Relaxed structures from a DFT study of interstitial N at the coherent twin boundary on (111) in Rh (Fm-3m)

They can include metastable forms and reference structures, such as a clean host or a free molecule. Learned potentials proposed many of the starting structures, and made any amorphous part.

A guest at one site (NRh192), relaxed in r2SCAN:
193
Lattice="8.0634 -4.6554 0 0 9.3109 0 0 0 35.1183" pbc="T T T"
N 1.344 0.776 1.093
Rh 4.072 -0.799 2.215
Rh 6.725 -0.765 2.197
Rh 5.382 1.542 2.197
Rh 8.052 1.551 2.197
Rh 1.344 3.926 2.215
Rh 4.026 3.89 2.197
Rh 6.68 3.856 2.215
Rh 2.7 6.207 2.197
Rh 5.369 6.197 2.197
Rh 7.997 -3.065 2.256
Rh 2.755 1.59 2.256
Rh 1.344 8.458 2.256
Rh 2.697 -1.552 4.415
Rh 5.381 -1.555 4.408
Rh 4.036 0.768 4.415
Rh 6.72 0.776 4.407
Rh 0.005 3.111 4.415
Rh 2.683 3.111 4.415
Rh 5.37 3.1 4.408
Rh 8.054 3.104 4.415
Rh 1.344 5.438 4.408
Rh 4.032 5.431 4.407
Rh 6.715 5.424 4.415
Rh 1.344 0.776 4.46
Rh 6.718 -2.327 6.596
Rh 2.692 -0.003 6.603
Rh 5.378 0.001 6.593
Rh 8.062 0.001 6.593
Rh 1.344 2.333 6.603
Rh 4.033 2.329 6.596
Rh 6.719 2.326 6.593
Rh 2.69 4.657 6.593
Rh 5.374 4.656 6.593
Rh 8.059 4.653 6.603
Rh 1.344 6.981 6.596
Rh 4.032 6.981 6.593
Rh 1.344 -0.776 8.794
Rh 4.034 -0.777 8.791
Rh 6.721 -0.776 8.792
Rh 0 1.552 8.794
Rh 2.688 1.552 8.794
Rh 5.375 1.55 8.792
Rh 8.063 1.553 8.792
Rh 1.344 3.882 8.791
Rh 4.03 3.88 8.792
Rh 6.717 3.878 8.791
Rh 2.689 6.209 8.792
Rh 5.376 6.206 8.792
Rh 4.032 -2.328 10.989
Rh 6.72 -2.328 10.99
Rh 0 0 10.99
Rh 2.688 0 10.99
Rh 5.376 0 10.989
Rh 1.344 2.328 10.99
Rh 4.032 2.328 10.99
Rh 6.719 2.327 10.989
Rh 0 4.656 10.989
Rh 2.688 4.656 10.989
Rh 5.375 4.655 10.989
Rh 1.344 6.983 10.99
Rh 6.719 -3.879 13.173
Rh 2.688 -1.552 13.173
Rh 5.376 -1.552 13.173
Rh 1.344 0.776 13.172
Rh 4.032 0.776 13.173
Rh 6.72 0.776 13.173
Rh 0 3.104 13.173
Rh 2.688 3.104 13.173
Rh 5.376 3.104 13.173
Rh 1.344 5.431 13.173
Rh 4.032 5.431 13.173
Rh 0 7.759 13.173
Rh 5.376 -3.104 15.366
Rh 1.344 -0.776 15.366
Rh 4.032 -0.776 15.365
Rh 6.72 -0.776 15.366
Rh 0 1.552 15.366
Rh 2.688 1.552 15.366
Rh 5.376 1.552 15.366
Rh 1.344 3.879 15.365
Rh 4.032 3.88 15.366
Rh 6.72 3.88 15.365
Rh 0 6.207 15.366
Rh 2.688 6.207 15.366
Rh 4.032 -2.328 17.557
Rh 6.72 -2.328 17.557
Rh 0 0 17.557
Rh 2.688 0 17.557
Rh 5.376 0 17.557
Rh 1.344 2.328 17.557
Rh 4.032 2.328 17.557
Rh 6.72 2.328 17.557
Rh 0 4.655 17.557
Rh 2.688 4.655 17.557
Rh 5.376 4.655 17.557
Rh 1.344 6.983 17.557
Rh 6.72 -3.879 19.749
Rh 2.688 -1.552 19.749
Rh 5.376 -1.552 19.749
Rh 1.344 0.776 19.749
Rh 4.032 0.776 19.749
Rh 6.72 0.776 19.749
Rh 0 3.104 19.749
Rh 2.688 3.104 19.749
Rh 5.376 3.104 19.749
Rh 1.344 5.431 19.749
Rh 4.032 5.431 19.749
Rh 0 7.759 19.749
Rh 5.376 -3.103 21.942
Rh 1.344 -0.776 21.942
Rh 4.032 -0.776 21.942
Rh 6.719 -0.776 21.942
Rh 0 1.552 21.942
Rh 2.688 1.552 21.942
Rh 5.376 1.552 21.942
Rh 1.344 3.88 21.942
Rh 4.032 3.879 21.942
Rh 6.719 3.879 21.942
Rh 0 6.207 21.942
Rh 2.688 6.207 21.942
Rh 4.031 -2.328 24.125
Rh 6.719 -2.328 24.125
Rh 0 0 24.126
Rh 2.688 0 24.126
Rh 5.376 0 24.125
Rh 1.344 2.328 24.126
Rh 4.032 2.328 24.125
Rh 6.72 2.328 24.125
Rh 0 4.655 24.125
Rh 2.688 4.655 24.125
Rh 5.376 4.656 24.125
Rh 1.344 6.983 24.125
Rh 6.719 -3.879 26.322
Rh 2.688 -1.552 26.322
Rh 5.374 -1.551 26.322
Rh 1.344 0.776 26.32
Rh 4.032 0.776 26.322
Rh 6.72 0.776 26.322
Rh -0.001 3.104 26.322
Rh 2.689 3.104 26.322
Rh 5.377 3.104 26.322
Rh 1.344 5.43 26.322
Rh 4.032 5.431 26.322
Rh 0 7.758 26.322
Rh 4.031 -2.328 28.518
Rh 6.719 -2.327 28.519
Rh 0 0 28.516
Rh 2.688 0 28.516
Rh 5.375 0.001 28.518
Rh 1.344 2.328 28.516
Rh 4.033 2.328 28.519
Rh 6.72 2.328 28.518
Rh 0 4.655 28.518
Rh 2.688 4.655 28.518
Rh 5.376 4.656 28.518
Rh 1.344 6.982 28.519
Rh 8.059 -3.101 30.696
Rh 4.034 -0.777 30.702
Rh 6.719 -0.774 30.705
Rh 2.692 1.554 30.696
Rh 5.377 1.551 30.705
Rh 8.062 1.551 30.705
Rh 1.344 3.882 30.702
Rh 4.032 3.882 30.705
Rh 6.718 3.879 30.702
Rh 2.689 6.206 30.705
Rh 5.374 6.206 30.705
Rh 1.344 8.53 30.696
Rh 1.344 0.776 32.848
Rh 6.715 -3.872 32.893
Rh 8.055 -1.552 32.893
Rh 5.37 -1.549 32.9
Rh 4.036 0.784 32.893
Rh 6.72 0.776 32.9
Rh 2.697 3.104 32.893
Rh 5.381 3.107 32.9
Rh 1.344 5.425 32.9
Rh 4.032 5.431 32.9
Rh 0.004 7.751 32.893
Rh 2.684 7.751 32.893
Rh 2.754 -0.038 35.05
Rh 1.344 2.404 35.05
Rh 7.997 4.617 35.05
Rh 6.68 -2.305 35.091
Rh 5.382 0.009 35.109
Rh 8.052 0.001 35.109
Rh 6.725 2.318 35.109
Rh 4.071 2.351 35.091
Rh 2.699 4.656 35.109
Rh 5.369 4.665 35.109
Rh 1.344 6.937 35.091
Rh 4.027 6.973 35.109

A guest at one site (NRh192), relaxed in r2SCAN:
193
Lattice="8.0634 -4.6554 0 0 9.3109 0 0 0 35.1183" pbc="T T T"
Rh 4.032 -2.327 0.002
Rh 6.72 -2.328 0.002
Rh 0.001 0 0.002
Rh 2.688 0 0.002
Rh 5.376 0 0.002
Rh 1.344 2.328 0.002
Rh 4.032 2.328 0.002
Rh 6.72 2.328 0.002
Rh 0 4.656 0.002
Rh 2.688 4.655 0.002
Rh 5.376 4.656 0.002
Rh 1.344 6.983 0.002
Rh 5.376 -3.103 2.193
Rh 1.345 -0.776 2.193
Rh 4.032 -0.776 2.193
Rh 6.72 -0.776 2.193
Rh 0 1.552 2.193
Rh 2.688 1.552 2.193
Rh 5.376 1.552 2.193
Rh 1.344 3.879 2.193
Rh 4.032 3.879 2.193
Rh 6.72 3.88 2.193
Rh 0 6.207 2.193
Rh 2.688 6.207 2.193
Rh 6.72 -3.879 4.384
Rh 2.688 -1.552 4.385
Rh 5.376 -1.552 4.384
Rh 1.344 0.776 4.384
Rh 4.032 0.776 4.384
Rh 6.72 0.776 4.384
Rh 0 3.104 4.385
Rh 2.688 3.104 4.384
Rh 5.376 3.104 4.385
Rh 1.344 5.432 4.384
Rh 4.032 5.432 4.384
Rh 0 7.759 4.384
Rh 4.032 -2.328 6.567
Rh 6.72 -2.327 6.567
Rh 0.001 0 6.567
Rh 2.688 0 6.567
Rh 5.376 0 6.567
Rh 1.344 2.328 6.567
Rh 4.032 2.328 6.567
Rh 6.72 2.328 6.567
Rh 0 4.656 6.567
Rh 2.688 4.655 6.567
Rh 5.376 4.656 6.567
Rh 1.344 6.983 6.567
Rh 5.376 -3.103 8.762
Rh 1.344 -0.776 8.762
Rh 4.032 -0.776 8.762
Rh 6.72 -0.776 8.762
Rh 0 1.552 8.762
Rh 2.688 1.552 8.761
Rh 5.376 1.552 8.762
Rh 1.344 3.88 8.762
Rh 4.032 3.88 8.762
Rh 6.72 3.88 8.762
Rh 0 6.207 8.762
Rh 2.688 6.208 8.762
Rh 4.033 -2.327 10.958
Rh 6.72 -2.328 10.958
Rh -0.001 0 10.957
Rh 2.688 0 10.956
Rh 5.377 0 10.957
Rh 1.344 2.328 10.956
Rh 4.032 2.328 10.956
Rh 6.72 2.327 10.958
Rh 0.001 4.656 10.958
Rh 2.688 4.657 10.957
Rh 5.375 4.656 10.958
Rh 1.344 6.984 10.958
Rh 6.719 -3.879 13.142
Rh 5.376 -1.552 13.142
Rh 2.688 -1.549 13.139
Rh 1.345 0.776 13.138
Rh 4.032 0.776 13.138
Rh 6.72 0.776 13.142
Rh 0.003 3.102 13.139
Rh 2.688 3.103 13.138
Rh 5.373 3.102 13.139
Rh 1.344 5.432 13.142
Rh 4.033 5.432 13.142
Rh 0 7.759 13.142
Rh 5.376 -3.103 15.339
Rh 8.061 -3.107 15.331
Rh 4.037 -0.777 15.331
Rh 6.729 -0.781 15.326
Rh 5.379 1.549 15.331
Rh 2.688 1.552 15.332
Rh 1.346 3.884 15.331
Rh 4.031 3.884 15.331
Rh 6.71 3.874 15.326
Rh 0 6.207 15.339
Rh 2.688 6.218 15.326
Rh 1.34 8.534 15.331
Rh 4.035 -2.319 17.535
Rh 6.726 -2.334 17.535
Rh 2.688 -0.003 17.509
Rh 5.402 -0.015 17.499
Rh 1.341 2.33 17.509
Rh 4.035 2.33 17.509
Rh 6.714 2.322 17.535
Rh 8.037 4.64 17.499
Rh 0.009 4.654 17.535
Rh 2.688 4.686 17.499
Rh 5.368 4.654 17.535
Rh 1.342 6.992 17.535
Rh 5.401 -1.578 19.744
Rh 8.052 -1.545 19.748
Rh 1.178 0.68 19.669
Rh 4.199 0.68 19.669
Rh 6.756 0.768 19.744
Rh 5.388 3.111 19.748
Rh 8.038 3.077 19.744
Rh 2.688 3.296 19.669
Rh 6.684 5.423 19.744
Rh 1.334 5.467 19.744
Rh 4.043 5.467 19.744
Rh 2.688 7.746 19.748
N 2.688 1.552 20.323
Rh 5.376 -3.103 21.953
Rh 8.046 -3.098 21.968
Rh 4.036 -0.794 21.968
Rh 6.718 -0.775 21.955
Rh 5.394 1.558 21.968
Rh 1.33 3.892 21.968
Rh 4.046 3.892 21.968
Rh 6.722 3.881 21.955
Rh 0 6.207 21.953
Rh 2.688 6.205 21.955
Rh 1.34 8.517 21.968
Rh 2.688 1.552 22.184
Rh 0.003 0.002 24.15
Rh 5.373 0.002 24.15
Rh 2.688 4.652 24.15
Rh 6.715 -2.325 24.154
Rh 2.688 -0.03 24.201
Rh 8.059 0.004 24.154
Rh 1.318 2.343 24.201
Rh 4.058 2.343 24.201
Rh 6.725 2.33 24.154
Rh 5.38 4.659 24.154
Rh 1.343 6.978 24.154
Rh 4.033 6.978 24.154
Rh 6.72 -3.877 26.353
Rh 5.374 -1.553 26.353
Rh 8.052 -1.545 26.369
Rh 1.341 0.774 26.365
Rh 4.036 0.774 26.365
Rh 6.72 0.778 26.353
Rh 2.688 3.108 26.365
Rh 5.388 3.111 26.369
Rh 1.342 5.43 26.353
Rh 4.034 5.43 26.353
Rh 2.688 7.746 26.369
Rh 0.002 7.758 26.353
Rh 4.033 -2.328 28.556
Rh 6.719 -2.329 28.556
Rh 2.688 -0.001 28.556
Rh 5.378 -0.001 28.554
Rh 1.344 2.328 28.556
Rh 4.033 2.328 28.556
Rh 6.721 2.327 28.556
Rh 0.001 4.657 28.556
Rh 2.688 4.658 28.554
Rh 5.375 4.657 28.556
Rh 8.062 4.655 28.554
Rh 1.343 6.983 28.556
Rh 5.376 -3.103 30.74
Rh 1.344 -0.776 30.738
Rh 4.033 -0.776 30.738
Rh 6.72 -0.776 30.739
Rh 0 1.552 30.738
Rh 2.688 1.552 30.738
Rh 5.376 1.552 30.738
Rh 1.344 3.88 30.738
Rh 4.032 3.88 30.738
Rh 6.72 3.88 30.739
Rh 0 6.207 30.74
Rh 2.688 6.208 30.739
Rh 6.72 -3.88 32.93
Rh 2.688 -1.551 32.93
Rh 5.376 -1.552 32.93
Rh 1.344 0.776 32.929
Rh 4.032 0.776 32.929
Rh 6.72 0.776 32.93
Rh 0.001 3.104 32.93
Rh 2.688 3.104 32.929
Rh 5.376 3.104 32.93
Rh 1.344 5.432 32.93
Rh 4.032 5.432 32.93
Rh 0 7.759 32.93
